Relaxed point defects in Sr2Ti2O5 (P4/mmm)

Each is one defect in a periodic cell, named by the atoms that it adds and removes. Nearby atoms may have rearranged, and its site needn't be the most stable one. Unless it was free, the lattice is the bulk crystal's, which may come from another functional.

One O vacancy (O49Sr20Ti20, net moment 0.2 μB), relaxed in r2SCAN:
89
Lattice="7.8434 3.9217 0 -3.9217 7.8434 0 0 0 15.2709" pbc="T T T"
Sr -0.046 3.961 0
Sr 3.961 3.968 0
O -2.004 5.839 0
O 2.004 5.926 0
O 5.839 5.926 0
Sr 0.046 7.804 0
Sr 3.922 7.843 0
O 2.004 9.761 0
Sr 3.882 11.719 0
Ti -1.966 5.875 1.939
Ti 1.966 5.891 1.939
Ti 5.875 5.887 1.939
Ti 1.969 9.8 1.939
O 0.022 1.964 1.975
Ti 1.961 1.961 1.986
O 3.9 1.958 1.975
O 1.964 3.9 1.975
O 5.883 3.922 2.022
O 0 5.883 2.022
O -1.964 7.865 1.975
O -1.96 3.932 2.074
O 3.932 5.881 2.074
O 1.96 7.833 2.074
O 3.912 9.806 2.074
Sr -0.002 3.928 3.813
Sr 3.928 3.924 3.813
Sr 7.837 3.92 3.813
Sr 0.002 7.837 3.813
Sr 3.922 7.843 3.829
O 0.003 1.963 5.58
O 3.919 1.959 5.58
O -1.959 3.926 5.579
O 1.963 3.919 5.58
O 5.883 3.922 5.581
O 0 5.883 5.581
O 3.926 5.881 5.579
O -1.963 7.846 5.58
O 1.959 7.839 5.579
O 3.917 9.806 5.579
Ti 1.961 1.961 5.705
Ti -1.962 5.887 5.688
Ti 1.962 5.878 5.688
Ti 5.887 5.884 5.688
Ti 1.957 9.803 5.688
O 1.961 1.961 7.635
Sr -0.007 3.928 7.635
Sr 3.928 3.929 7.635
O -1.964 5.888 7.635
O 1.964 5.877 7.635
O 5.888 5.886 7.635
Sr 0.007 7.837 7.635
Sr 3.922 7.843 7.635
O 1.955 9.801 7.635
Sr 3.915 11.758 7.635
Ti 1.961 1.961 9.566
Ti -1.962 5.887 9.583
Ti 1.962 5.878 9.583
Ti 5.887 5.884 9.583
Ti 1.957 9.803 9.583
O 0.003 1.963 9.691
O 3.919 1.959 9.691
O -1.959 3.926 9.692
O 1.963 3.919 9.691
O 5.883 3.922 9.69
O 0 5.883 9.69
O 3.926 5.881 9.692
O -1.963 7.846 9.691
O 1.959 7.839 9.692
O 3.917 9.806 9.692
Sr 3.922 7.843 11.442
Sr -0.002 3.928 11.458
Sr 3.928 3.924 11.458
Sr 7.837 3.92 11.458
Sr 0.002 7.837 11.458
O -1.96 3.932 13.197
O 5.883 3.922 13.249
O 0 5.883 13.249
O 3.932 5.881 13.197
O 1.96 7.833 13.197
O 3.912 9.806 13.197
O 0.022 1.964 13.296
Ti 1.961 1.961 13.285
O 3.9 1.958 13.296
O 1.964 3.9 13.296
Ti -1.966 5.875 13.332
Ti 1.966 5.891 13.332
Ti 5.875 5.887 13.332
O -1.964 7.865 13.296
Ti 1.969 9.8 13.332
